Relaxed point defects in ZnIr2Ni9 (P-3m1)

Each is one defect in a periodic cell, named by the atoms that it adds and removes. Nearby atoms may have rearranged, and its site needn't be the most stable one. Unless it was free, the lattice is the bulk crystal's, which may come from another functional.

One interstitial H atom (HIr6Ni27Zn3, net moment 24.2 μB), relaxed in r2SCAN with the lattice free:
37
Lattice="5.0677 0 -12.4205 -2.5338 -4.3887 -12.4205 0 0 -18.6308" pbc="T T T"
Zn 2.534 -4.374 -37.275
Ni 1.268 -3.639 -35.206
Ni 2.532 -2.907 -33.127
Zn 2.54 -4.371 -31.065
Ni 3.801 -2.175 -31.067
Ni 0.004 -4.342 -31.043
Ni -1.264 -3.638 -28.996
Ni 1.272 -3.64 -28.998
Ir 2.536 -1.445 -29.022
Ir 0.013 -2.915 -26.906
Ni 2.541 -2.902 -26.925
Ni 3.795 -0.712 -26.925
Ni 0.002 -4.373 -24.857
Zn 2.534 -4.367 -24.854
Ni 1.27 -2.177 -24.862
Ni 3.804 -2.175 -24.862
Ni -1.24 -2.192 -24.833
Ni -1.267 -3.641 -22.788
Ni 1.263 -3.635 -22.789
Ni 0.003 -1.446 -22.786
Ir 2.536 -1.445 -22.828
Ir -0.009 -2.913 -20.696
Ni 2.535 -2.928 -20.734
Ni 1.252 -0.702 -20.734
Ni 3.821 -0.704 -20.734
H 2.536 -1.445 -19.611
Ni 0.001 -4.371 -18.652
Ni 1.243 -2.189 -18.623
Ni -1.258 -3.636 -16.579
Ni 0.002 -1.442 -16.578
Ir 2.536 -1.445 -16.579
Ir 0.003 -2.895 -14.486
Ni 1.272 -0.71 -14.496
Ni 3.805 -0.717 -14.496
Ni 1.271 -2.175 -12.436
Ni 0.001 -1.452 -10.369
Ni 1.272 -0.721 -8.295
